Relaxed structures from a DFT study of an adlayer of HCOO on Ru(10-15)

They can include metastable forms and reference structures, such as a clean host or a free molecule. Learned potentials proposed many of the starting structures, and made any amorphous part.

A slab (C12H12O24Ru80), relaxed in rev-vdW-DF2 with the first 40 atoms held:
128
Lattice="12.5651 0 0 -1.1695 10.7792 0 0 0 25" pbc="T T F"
Ru 6.883 0.747 6
Ru 6.591 3.442 6
Ru 6.299 6.136 6
Ru 6.006 8.831 6
Ru 0.308 0.034 6.134
Ru 0.016 2.728 6.134
Ru -0.276 5.423 6.134
Ru -0.569 8.118 6.134
Ru 4.544 1.856 6.803
Ru 4.252 4.551 6.803
Ru 3.96 7.246 6.803
Ru 3.667 9.941 6.803
Ru 10.535 1.143 6.937
Ru 10.242 3.838 6.937
Ru 9.95 6.533 6.937
Ru 9.657 9.227 6.937
Ru 2.498 0.271 7.607
Ru 2.205 2.966 7.607
Ru 1.913 5.661 7.607
Ru 1.621 8.355 7.607
Ru 8.196 2.252 7.741
Ru 7.903 4.947 7.741
Ru 7.611 7.642 7.741
Ru 7.318 10.337 7.741
Ru 0.159 1.381 8.411
Ru -0.134 4.075 8.411
Ru -0.426 6.77 8.411
Ru -0.718 9.465 8.411
Ru 6.149 0.667 8.544
Ru 5.857 3.362 8.544
Ru 5.564 6.057 8.544
Ru 5.272 8.752 8.544
Ru 10.385 2.49 9.214
Ru 10.092 5.185 9.214
Ru 9.8 7.88 9.214
Ru 9.508 10.574 9.214
Ru 3.81 1.777 9.348
Ru 3.518 4.471 9.348
Ru 3.225 7.166 9.348
Ru 2.933 9.861 9.348
Ru 8.332 0.903 10.012
Ru 8.055 3.6 10.034
Ru 7.766 6.295 10.042
Ru 7.46 8.984 10.021
Ru 1.773 0.193 10.122
Ru 1.487 2.892 10.141
Ru 1.186 5.571 10.142
Ru 0.896 8.26 10.127
Ru 5.977 2.015 10.79
Ru 5.697 4.713 10.769
Ru 5.391 7.406 10.803
Ru 5.1 10.097 10.779
Ru 11.978 1.281 10.925
Ru 11.693 3.995 10.941
Ru 11.385 6.692 10.936
Ru 11.09 9.389 10.932
Ru 3.933 0.439 11.617
Ru 3.645 3.111 11.62
Ru 3.345 5.836 11.63
Ru 3.05 8.516 11.606
Ru 9.582 2.361 11.745
Ru 8.781 10.486 11.663
Ru 9.3 5.087 11.752
Ru 8.994 7.818 11.771
Ru 1.532 1.512 12.34
Ru 0.698 9.61 12.31
Ru 1.297 4.208 12.382
Ru 0.964 6.897 12.36
Ru 7.493 0.815 12.464
Ru 7.183 3.534 12.472
Ru 6.866 6.212 12.492
Ru 6.632 8.921 12.472
Ru 11.849 2.648 13.115
Ru 11.57 5.313 13.122
Ru 11.271 8.063 13.142
Ru 11.025 10.758 13.127
Ru 4.902 4.636 13.24
Ru 5.235 1.948 13.296
Ru 4.628 7.349 13.321
Ru 4.332 10.041 13.277
O 9.89 2.224 13.82
O 9.556 5.078 13.832
O 9.278 7.946 13.861
O 1.466 9.822 14.254
O 8.214 0.884 14.418
O 1.849 4.112 14.408
O 1.251 6.847 14.382
O 7.421 9.06 14.412
O 1.335 0.86 14.458
O 7.862 3.753 14.464
O 7.353 6.244 14.556
C 9.238 1.53 14.703
C 8.867 4.452 14.717
C 8.537 8.588 14.707
O 3.247 7.783 14.818
O 9.96 10.671 14.833
O 3.823 1.796 14.948
C 0.962 10.747 14.939
O 3.968 4.63 15.043
C 2.084 7.43 15.127
O -0.782 8.361 15.079
O 12.134 2.837 15.203
C 2.749 4.323 15.248
O 11.933 5.09 15.189
O 4.855 10.046 15.159
O 5.931 2.166 15.339
O 5.452 7.157 15.288
C 6.563 6.621 15.473
H 9.572 1.579 15.748
H 8.882 8.651 15.748
C 4.764 1.981 15.788
C 12.105 3.974 15.755
H 9.222 4.53 15.759
H 10.535 7.026 16.027
H 1.199 10.771 16.012
C 10.321 10.752 16.111
H 1.756 7.63 16.166
C 11.431 7.676 16.153
H 0.006 0.095 16.302
H 2.461 4.247 16.315
C 4.424 9.87 16.387
H 6.9 6.476 16.518
O 3.32 10.158 16.827
H 4.563 1.987 16.872
H -0.332 3.996 16.856
H 5.226 9.454 17.035
O 9.497 10.692 17.008
O -0.541 7.758 17.214

A slab (C12H12O24Ru80), relaxed in rev-vdW-DF2 with the first 40 atoms held:
128
Lattice="12.5651 0 0 -1.1695 10.7792 0 0 0 25" pbc="T T F"
Ru 6.883 0.747 6
Ru 6.591 3.442 6
Ru 6.299 6.136 6
Ru 6.006 8.831 6
Ru 0.308 0.034 6.134
Ru 0.016 2.728 6.134
Ru -0.276 5.423 6.134
Ru -0.569 8.118 6.134
Ru 4.544 1.856 6.803
Ru 4.252 4.551 6.803
Ru 3.96 7.246 6.803
Ru 3.667 9.941 6.803
Ru 10.535 1.143 6.937
Ru 10.242 3.838 6.937
Ru 9.95 6.533 6.937
Ru 9.657 9.227 6.937
Ru 2.498 0.271 7.607
Ru 2.205 2.966 7.607
Ru 1.913 5.661 7.607
Ru 1.621 8.355 7.607
Ru 8.196 2.252 7.741
Ru 7.903 4.947 7.741
Ru 7.611 7.642 7.741
Ru 7.318 10.337 7.741
Ru 0.159 1.381 8.411
Ru -0.134 4.075 8.411
Ru -0.426 6.77 8.411
Ru -0.718 9.465 8.411
Ru 6.149 0.667 8.544
Ru 5.857 3.362 8.544
Ru 5.564 6.057 8.544
Ru 5.272 8.752 8.544
Ru 10.385 2.49 9.214
Ru 10.092 5.185 9.214
Ru 9.8 7.88 9.214
Ru 9.508 10.574 9.214
Ru 3.81 1.777 9.348
Ru 3.518 4.471 9.348
Ru 3.225 7.166 9.348
Ru 2.933 9.861 9.348
Ru 8.334 0.902 10.016
Ru 8.043 3.601 10.017
Ru 7.762 6.291 10.041
Ru 7.474 8.993 10.038
Ru 1.769 0.19 10.129
Ru 1.48 2.887 10.119
Ru 1.191 5.591 10.133
Ru 0.881 8.274 10.135
Ru 5.984 2.01 10.777
Ru 5.684 4.699 10.807
Ru 5.4 7.392 10.799
Ru 5.108 10.089 10.79
Ru 11.976 1.316 10.93
Ru 11.684 3.989 10.915
Ru 11.398 6.696 10.938
Ru 11.089 9.397 10.94
Ru 3.94 0.403 11.589
Ru 3.624 3.121 11.616
Ru 3.344 5.806 11.622
Ru 3.054 8.521 11.593
Ru 9.67 2.413 11.651
Ru 9.3 5.065 11.747
Ru 8.989 7.803 11.754
Ru 8.699 10.532 11.768
Ru 1.571 1.526 12.331
Ru 1.242 4.215 12.324
Ru 0.676 9.642 12.347
Ru 0.994 6.925 12.363
Ru 7.487 0.822 12.466
Ru 7.223 3.494 12.466
Ru 6.884 6.176 12.501
Ru 6.633 8.874 12.485
Ru 11.87 2.676 13.119
Ru 11.554 5.359 13.111
Ru 11.29 8.041 13.119
Ru 5.173 1.902 13.227
Ru 10.982 10.763 13.161
Ru 4.888 4.553 13.317
Ru 4.663 7.299 13.28
Ru 4.365 10.018 13.317
O 10.152 0.046 13.844
O 9.585 5.057 13.819
O 9.291 7.905 13.812
O 2.441 1.448 14.252
O 1.353 9.965 14.282
O 8.211 0.968 14.418
O 8.075 3.527 14.395
O 1.355 3.977 14.375
O 1.471 6.979 14.396
O 7.39 8.865 14.475
O 7.363 6.185 14.561
O 3.344 8.195 14.615
C 9.355 0.584 14.717
C 9.011 4.294 14.691
C 8.537 8.428 14.716
C 2.618 0.327 14.83
O 11.026 2.66 14.916
O 3.409 4.79 14.86
C 2.247 7.729 15.038
O 0.175 0.12 15.128
C 2.274 4.361 15.159
O 11.828 5.628 15.2
O 5.393 7.027 15.235
O 11.672 7.891 15.179
O 5.054 10.146 15.171
O 5.466 1.997 15.251
O 5.727 4.229 15.284
C 6.529 6.538 15.45
H 9.37 4.348 15.729
C 11.787 6.765 15.748
H 8.961 8.508 15.728
H 9.712 0.633 15.752
C 5.759 3.095 15.818
H 2.981 0.334 15.87
C 11.512 2.863 16.137
H 1.986 7.99 16.079
H 0.055 2.858 16.19
H 2.019 4.324 16.237
C 11.137 10.529 16.302
C 4.603 10.051 16.396
H 6.849 6.444 16.503
O 10.041 10.067 16.603
O 3.445 10.06 16.792
H 6.056 3.034 16.881
H -0.703 6.784 16.853
O 10.795 3.023 17.108
H 5.454 9.966 17.111
H -0.657 10.704 17.088

A slab (C12H12O24Ru80), relaxed in rev-vdW-DF2 with the first 40 atoms held:
128
Lattice="12.5651 0 0 -1.1695 10.7792 0 0 0 25" pbc="T T F"
Ru 6.883 0.747 6
Ru 6.591 3.442 6
Ru 6.299 6.136 6
Ru 6.006 8.831 6
Ru 0.308 0.034 6.134
Ru 0.016 2.728 6.134
Ru -0.276 5.423 6.134
Ru -0.569 8.118 6.134
Ru 4.544 1.856 6.803
Ru 4.252 4.551 6.803
Ru 3.96 7.246 6.803
Ru 3.667 9.941 6.803
Ru 10.535 1.143 6.937
Ru 10.242 3.838 6.937
Ru 9.95 6.533 6.937
Ru 9.657 9.227 6.937
Ru 2.498 0.271 7.607
Ru 2.205 2.966 7.607
Ru 1.913 5.661 7.607
Ru 1.621 8.355 7.607
Ru 8.196 2.252 7.741
Ru 7.903 4.947 7.741
Ru 7.611 7.642 7.741
Ru 7.318 10.337 7.741
Ru 0.159 1.381 8.411
Ru -0.134 4.075 8.411
Ru -0.426 6.77 8.411
Ru -0.718 9.465 8.411
Ru 6.149 0.667 8.544
Ru 5.857 3.362 8.544
Ru 5.564 6.057 8.544
Ru 5.272 8.752 8.544
Ru 10.385 2.49 9.214
Ru 10.092 5.185 9.214
Ru 9.8 7.88 9.214
Ru 9.508 10.574 9.214
Ru 3.81 1.777 9.348
Ru 3.518 4.471 9.348
Ru 3.225 7.166 9.348
Ru 2.933 9.861 9.348
Ru 8.331 0.902 10.014
Ru 8.06 3.599 10.037
Ru 7.763 6.292 10.043
Ru 7.459 8.981 10.015
Ru 1.773 0.192 10.127
Ru 1.484 2.889 10.126
Ru 1.183 5.58 10.136
Ru 0.886 8.267 10.136
Ru 5.991 2.017 10.779
Ru 5.687 4.71 10.807
Ru 5.397 7.403 10.799
Ru 5.101 10.098 10.789
Ru 11.984 1.291 10.91
Ru 11.686 3.993 10.938
Ru 11.387 6.691 10.937
Ru 11.098 9.382 10.915
Ru 3.937 0.417 11.603
Ru 3.638 3.126 11.621
Ru 3.342 5.828 11.618
Ru 3.041 8.533 11.594
Ru 9.602 2.36 11.739
Ru 9.302 5.081 11.75
Ru 8.776 10.492 11.65
Ru 8.987 7.813 11.772
Ru 1.56 1.523 12.334
Ru 1.279 4.218 12.346
Ru 0.66 9.648 12.337
Ru 0.974 6.906 12.366
Ru 7.491 0.819 12.474
Ru 7.208 3.532 12.475
Ru 6.878 6.221 12.506
Ru 6.644 8.921 12.469
Ru 11.871 2.624 13.11
Ru 11.581 5.307 13.123
Ru 11.262 8.051 13.139
Ru 10.954 10.733 13.096
Ru 5.185 1.931 13.229
Ru 4.914 4.601 13.318
Ru 4.655 7.356 13.285
Ru 4.345 10.047 13.309
O 9.932 2.189 13.815
O 9.568 5.144 13.832
O 9.282 7.963 13.861
O 2.278 1.468 14.321
O 1.714 4.112 14.349
O 1.149 9.992 14.34
O 8.215 0.929 14.444
O 1.371 6.998 14.393
O 7.453 9.113 14.411
O 7.963 3.72 14.452
O 7.341 6.309 14.577
O 3.235 8.241 14.581
C 9.278 1.519 14.709
C 8.921 4.473 14.716
C 8.566 8.635 14.7
O 3.574 5.284 14.813
C 2.473 0.348 14.885
O 10.254 10.721 14.934
C 2.142 7.773 15.022
C 2.479 4.744 15.113
O -0.803 8.209 15.081
O 12.163 2.787 15.201
O 11.931 5.041 15.191
O 5.414 7.248 15.239
O 5.007 10.162 15.156
O 5.453 2.026 15.256
O 5.654 4.266 15.332
C 6.528 6.719 15.461
H 9.672 1.506 15.737
H 8.948 8.745 15.725
C 5.686 3.125 15.85
C 12.112 3.922 15.755
H 9.273 4.564 15.757
H 2.846 0.343 15.922
H 10.432 6.941 16.005
C 11.356 7.549 16.149
H 1.862 8.032 16.059
C 11.813 0.069 16.197
H 2.165 4.832 16.173
H 0.346 0.053 16.351
C 4.545 10.093 16.382
H 6.846 6.63 16.516
O 3.389 10.162 16.768
H 5.928 3.054 16.927
H -0.336 3.943 16.857
O 11.015 0.17 17.112
H 5.39 9.968 17.099
O -0.641 7.612 17.224

A slab (C12H12O24Ru80), relaxed in rev-vdW-DF2 with the first 40 atoms held:
128
Lattice="12.5651 0 0 -1.1695 10.7792 0 0 0 25" pbc="T T F"
Ru 6.883 0.747 6
Ru 6.591 3.442 6
Ru 6.299 6.136 6
Ru 6.006 8.831 6
Ru 0.308 0.034 6.134
Ru 0.016 2.728 6.134
Ru -0.276 5.423 6.134
Ru -0.569 8.118 6.134
Ru 4.544 1.856 6.803
Ru 4.252 4.551 6.803
Ru 3.96 7.246 6.803
Ru 3.667 9.941 6.803
Ru 10.535 1.143 6.937
Ru 10.242 3.838 6.937
Ru 9.95 6.533 6.937
Ru 9.657 9.227 6.937
Ru 2.498 0.271 7.607
Ru 2.205 2.966 7.607
Ru 1.913 5.661 7.607
Ru 1.621 8.355 7.607
Ru 8.196 2.252 7.741
Ru 7.903 4.947 7.741
Ru 7.611 7.642 7.741
Ru 7.318 10.337 7.741
Ru 0.159 1.381 8.411
Ru -0.134 4.075 8.411
Ru -0.426 6.77 8.411
Ru -0.718 9.465 8.411
Ru 6.149 0.667 8.544
Ru 5.857 3.362 8.544
Ru 5.564 6.057 8.544
Ru 5.272 8.752 8.544
Ru 10.385 2.49 9.214
Ru 10.092 5.185 9.214
Ru 9.8 7.88 9.214
Ru 9.508 10.574 9.214
Ru 3.81 1.777 9.348
Ru 3.518 4.471 9.348
Ru 3.225 7.166 9.348
Ru 2.933 9.861 9.348
Ru 8.335 0.908 10.012
Ru 8.062 3.596 10.035
Ru 7.763 6.299 10.041
Ru 7.462 8.987 10.015
Ru 1.768 0.186 10.129
Ru 1.462 2.888 10.137
Ru 1.179 5.578 10.145
Ru 0.898 8.266 10.135
Ru 5.983 2.027 10.775
Ru 5.69 4.717 10.791
Ru 5.397 7.41 10.794
Ru 5.097 10.099 10.799
Ru 11.979 1.294 10.923
Ru 11.68 3.982 10.949
Ru 11.399 6.684 10.942
Ru 11.103 9.385 10.916
Ru 3.933 0.449 11.584
Ru 3.625 3.126 11.571
Ru 3.35 5.812 11.613
Ru 3.059 8.528 11.61
Ru 8.786 10.491 11.648
Ru 9.591 2.361 11.77
Ru 9.283 5.089 11.758
Ru 9.001 7.823 11.751
Ru 1.546 1.488 12.349
Ru 0.681 9.614 12.337
Ru 1.271 4.226 12.376
Ru 0.997 6.917 12.364
Ru 7.491 0.821 12.459
Ru 7.205 3.526 12.482
Ru 6.864 6.215 12.499
Ru 6.649 8.92 12.456
Ru 11.569 5.361 13.131
Ru 11.269 8.041 13.112
Ru 10.951 10.708 13.107
Ru 5.22 1.966 13.24
Ru 11.859 2.621 13.167
Ru 4.956 4.612 13.282
Ru 4.606 7.375 13.29
Ru 4.353 10.046 13.322
O 9.571 5.063 13.828
O 9.268 7.869 13.839
O 9.917 2.1 13.858
O 1.358 9.796 14.33
O 2.113 1.236 14.376
O 1.799 4.226 14.391
O 1.455 7.076 14.368
O 7.467 9.055 14.389
O 8.164 0.865 14.451
O 7.935 3.695 14.484
O 3.856 3.319 14.639
O 7.213 6.372 14.595
C 9.239 1.436 14.736
C 8.952 4.386 14.73
C 8.537 8.493 14.702
C 2.471 0.143 14.907
O 5.366 0.843 14.918
O 3.579 6.521 14.895
O 4.815 8.796 14.883
O 10.246 10.537 14.943
C 2.682 3.617 15.039
O -0.118 2.618 15.118
O 5.65 4.9 15.242
O 11.889 5.656 15.19
C 2.367 6.753 15.162
O 11.621 7.91 15.184
C 6.564 5.729 15.479
H 9.375 4.409 15.745
C 11.792 6.788 15.745
H 8.878 8.517 15.748
H 9.615 1.434 15.766
H 2.79 0.174 15.965
H 2.448 3.359 16.088
C 5.435 8.911 16.077
C 5.3 1.272 16.193
H 2.088 6.659 16.231
C 10.694 10.389 16.184
H 5.729 2.287 16.317
C 11.934 2.866 16.287
H 5.66 9.959 16.336
H -0.781 10.558 16.305
H 6.851 5.888 16.53
O 10.771 3.125 16.583
O 5.685 7.963 16.784
H -0.698 6.802 16.851
O 4.818 0.616 17.09
H 0.144 2.798 17.088
O 9.966 10.11 17.118

A slab (C16H16O32Ru80), relaxed in rev-vdW-DF2 with the first 40 atoms held:
144
Lattice="12.5651 0 0 -1.1695 10.7792 0 0 0 25" pbc="T T F"
Ru 6.883 0.747 6
Ru 6.591 3.442 6
Ru 6.299 6.136 6
Ru 6.006 8.831 6
Ru 0.308 0.034 6.134
Ru 0.016 2.728 6.134
Ru -0.276 5.423 6.134
Ru -0.569 8.118 6.134
Ru 4.544 1.856 6.803
Ru 4.252 4.551 6.803
Ru 3.96 7.246 6.803
Ru 3.667 9.941 6.803
Ru 10.535 1.143 6.937
Ru 10.242 3.838 6.937
Ru 9.95 6.533 6.937
Ru 9.657 9.227 6.937
Ru 2.498 0.271 7.607
Ru 2.205 2.966 7.607
Ru 1.913 5.661 7.607
Ru 1.621 8.355 7.607
Ru 8.196 2.252 7.741
Ru 7.903 4.947 7.741
Ru 7.611 7.642 7.741
Ru 7.318 10.337 7.741
Ru 0.159 1.381 8.411
Ru -0.134 4.075 8.411
Ru -0.426 6.77 8.411
Ru -0.718 9.465 8.411
Ru 6.149 0.667 8.544
Ru 5.857 3.362 8.544
Ru 5.564 6.057 8.544
Ru 5.272 8.752 8.544
Ru 10.385 2.49 9.214
Ru 10.092 5.185 9.214
Ru 9.8 7.88 9.214
Ru 9.508 10.574 9.214
Ru 3.81 1.777 9.348
Ru 3.518 4.471 9.348
Ru 3.225 7.166 9.348
Ru 2.933 9.861 9.348
Ru 8.335 0.915 10.021
Ru 8.066 3.616 10.043
Ru 7.773 6.29 10.035
Ru 7.47 8.996 10.004
Ru 1.767 0.195 10.123
Ru 1.476 2.891 10.131
Ru 1.178 5.58 10.13
Ru 0.892 8.273 10.122
Ru 5.965 2.014 10.825
Ru 5.675 4.699 10.81
Ru 5.411 7.402 10.776
Ru 5.104 10.098 10.785
Ru 11.971 1.293 10.931
Ru 11.688 4 10.935
Ru 11.387 6.692 10.931
Ru 11.082 9.39 10.929
Ru 3.932 0.441 11.603
Ru 3.63 3.091 11.597
Ru 3.342 5.8 11.585
Ru 3.046 8.502 11.566
Ru 9.577 2.398 11.747
Ru 9.001 7.82 11.731
Ru 8.733 10.504 11.697
Ru 9.292 5.129 11.81
Ru 1.547 1.51 12.334
Ru 0.975 6.948 12.335
Ru 0.681 9.581 12.313
Ru 1.296 4.218 12.351
Ru 6.66 8.901 12.427
Ru 7.485 0.784 12.494
Ru 7.238 3.499 12.468
Ru 6.907 6.179 12.475
Ru 11.871 2.666 13.126
Ru 11.634 5.369 13.118
Ru 11.271 8.067 13.143
Ru 10.951 10.74 13.116
Ru 4.601 7.416 13.244
Ru 4.935 4.59 13.342
Ru 4.323 9.877 13.272
Ru 5.218 1.992 13.447
O 9.909 2.444 13.768
O 9.241 7.898 13.768
O 9.829 5.197 13.981
O 1.405 9.443 14.225
O 2.106 1.399 14.31
O 1.826 4.191 14.331
O 1.554 7.199 14.289
O 8.154 0.785 14.372
O 7.994 3.415 14.356
O 7.332 8.886 14.364
O 4.545 0.323 14.533
O 3.883 6.047 14.518
O 7.398 6.21 14.485
O 9.464 10.473 14.453
O 3.862 3.293 14.559
C 9.047 2.822 14.662
C 8.467 8.441 14.651
C 1.505 8.339 14.843
O 4.823 8.605 14.942
O 0.421 0.085 14.956
O -0.17 2.686 15.037
C 2.671 3.539 14.985
O -0.474 5.463 15.05
O -0.879 8.196 15.09
C 1.436 0.78 15.196
O 5.875 4.739 15.195
O 6.056 2.184 15.322
C 9.783 5.627 15.309
C 6.833 5.517 15.391
H 10.084 6.67 15.432
C 7.622 0.472 15.543
H 5.518 10.689 15.46
C 10.692 0.103 15.742
H 9.294 2.665 15.715
H 8.785 8.432 15.7
C 3.562 6.182 15.841
C 4.227 0.27 15.869
H 10.813 1.186 15.863
H 1.636 8.402 15.934
H 2.435 3.219 16.01
H 3.358 7.229 16.103
H 1.752 0.836 16.248
H 3.928 1.264 16.247
O 9.427 4.912 16.21
H 1.236 5.341 16.183
C 0.19 5.663 16.19
C 5.402 8.471 16.159
C 12.149 2.945 16.315
H 7.246 5.574 16.406
C 11.57 8.491 16.404
O 3.116 10.045 16.529
O 8.158 0.732 16.604
C 5.834 2.636 16.551
H 11.155 3.374 16.552
O 3.43 5.259 16.596
O 5.778 7.41 16.599
H 5.434 9.399 16.749
O 9.405 10.128 16.68
H 10.663 8.084 16.88
O -0.159 9.114 17.018
O 4.776 2.751 17.14
H 6.802 2.849 17.059
O 0.419 2.724 17.173
O -0.345 6.12 17.18

A slab (C16H16O32Ru80), relaxed in rev-vdW-DF2 with the first 40 atoms held:
144
Lattice="12.5651 0 0 -1.1695 10.7792 0 0 0 25" pbc="T T F"
Ru 6.883 0.747 6
Ru 6.591 3.442 6
Ru 6.299 6.136 6
Ru 6.006 8.831 6
Ru 0.308 0.034 6.134
Ru 0.016 2.728 6.134
Ru -0.276 5.423 6.134
Ru -0.569 8.118 6.134
Ru 4.544 1.856 6.803
Ru 4.252 4.551 6.803
Ru 3.96 7.246 6.803
Ru 3.667 9.941 6.803
Ru 10.535 1.143 6.937
Ru 10.242 3.838 6.937
Ru 9.95 6.533 6.937
Ru 9.657 9.227 6.937
Ru 2.498 0.271 7.607
Ru 2.205 2.966 7.607
Ru 1.913 5.661 7.607
Ru 1.621 8.355 7.607
Ru 8.196 2.252 7.741
Ru 7.903 4.947 7.741
Ru 7.611 7.642 7.741
Ru 7.318 10.337 7.741
Ru 0.159 1.381 8.411
Ru -0.134 4.075 8.411
Ru -0.426 6.77 8.411
Ru -0.718 9.465 8.411
Ru 6.149 0.667 8.544
Ru 5.857 3.362 8.544
Ru 5.564 6.057 8.544
Ru 5.272 8.752 8.544
Ru 10.385 2.49 9.214
Ru 10.092 5.185 9.214
Ru 9.8 7.88 9.214
Ru 9.508 10.574 9.214
Ru 3.81 1.777 9.348
Ru 3.518 4.471 9.348
Ru 3.225 7.166 9.348
Ru 2.933 9.861 9.348
Ru 8.335 0.915 10.021
Ru 8.066 3.616 10.043
Ru 7.773 6.29 10.035
Ru 7.47 8.996 10.003
Ru 1.767 0.194 10.122
Ru 1.476 2.891 10.131
Ru 1.178 5.58 10.13
Ru 0.892 8.273 10.122
Ru 5.965 2.014 10.825
Ru 5.675 4.699 10.81
Ru 5.411 7.402 10.776
Ru 5.104 10.098 10.785
Ru 11.971 1.292 10.931
Ru 11.688 4 10.935
Ru 11.387 6.692 10.931
Ru 11.082 9.39 10.929
Ru 3.932 0.44 11.603
Ru 3.63 3.091 11.598
Ru 3.342 5.8 11.585
Ru 3.046 8.502 11.566
Ru 9.577 2.398 11.747
Ru 9.001 7.82 11.732
Ru 8.734 10.504 11.697
Ru 9.292 5.129 11.81
Ru 1.547 1.509 12.333
Ru 0.976 6.948 12.335
Ru 0.681 9.581 12.313
Ru 1.296 4.218 12.35
Ru 6.661 8.901 12.427
Ru 7.486 0.784 12.494
Ru 7.239 3.499 12.468
Ru 6.908 6.179 12.474
Ru 11.871 2.665 13.126
Ru 11.634 5.369 13.118
Ru 11.271 8.066 13.142
Ru 10.951 10.74 13.117
Ru 4.602 7.416 13.244
Ru 4.935 4.59 13.342
Ru 4.323 9.877 13.272
Ru 5.22 1.992 13.447
O 9.91 2.444 13.767
O 9.242 7.9 13.769
O 9.83 5.197 13.982
O 1.407 9.443 14.224
O 2.107 1.399 14.309
O 1.827 4.19 14.33
O 1.555 7.199 14.289
O 8.155 0.785 14.37
O 7.995 3.415 14.357
O 7.333 8.888 14.364
O 4.546 0.323 14.534
O 3.883 6.046 14.518
O 7.399 6.21 14.485
O 9.466 10.47 14.458
O 3.864 3.292 14.56
C 9.049 2.823 14.662
C 8.469 8.444 14.652
C 1.506 8.339 14.843
O 4.825 8.605 14.941
O 0.423 0.085 14.957
O -0.17 2.684 15.036
C 2.671 3.536 14.984
O -0.473 5.464 15.051
O -0.876 8.195 15.089
C 1.438 0.78 15.195
O 5.875 4.738 15.194
O 6.057 2.184 15.322
C 9.784 5.628 15.309
C 6.833 5.517 15.39
H 10.084 6.67 15.432
C 7.622 0.473 15.541
H 5.515 10.693 15.457
C 10.694 0.1 15.747
H 9.297 2.666 15.714
H 8.785 8.434 15.702
C 3.565 6.181 15.841
C 4.229 0.27 15.87
H 10.814 1.184 15.869
H 1.638 8.402 15.933
H 2.433 3.216 16.009
H 3.362 7.228 16.104
H 1.756 0.836 16.247
H 3.928 1.263 16.248
O 9.427 4.913 16.21
H 1.242 5.341 16.177
C 0.196 5.663 16.188
C 5.406 8.472 16.158
C 12.153 2.946 16.315
H 7.245 5.575 16.406
C 11.572 8.489 16.403
O 3.121 10.045 16.529
O 8.159 0.729 16.602
C 5.834 2.635 16.552
H 11.161 3.38 16.552
O 3.433 5.258 16.597
O 5.778 7.41 16.6
H 5.446 9.401 16.743
O 9.408 10.125 16.686
H 10.665 8.079 16.879
O -0.159 9.113 17.017
O 4.776 2.748 17.142
H 6.802 2.845 17.06
O 0.424 2.723 17.172
O -0.336 6.118 17.18
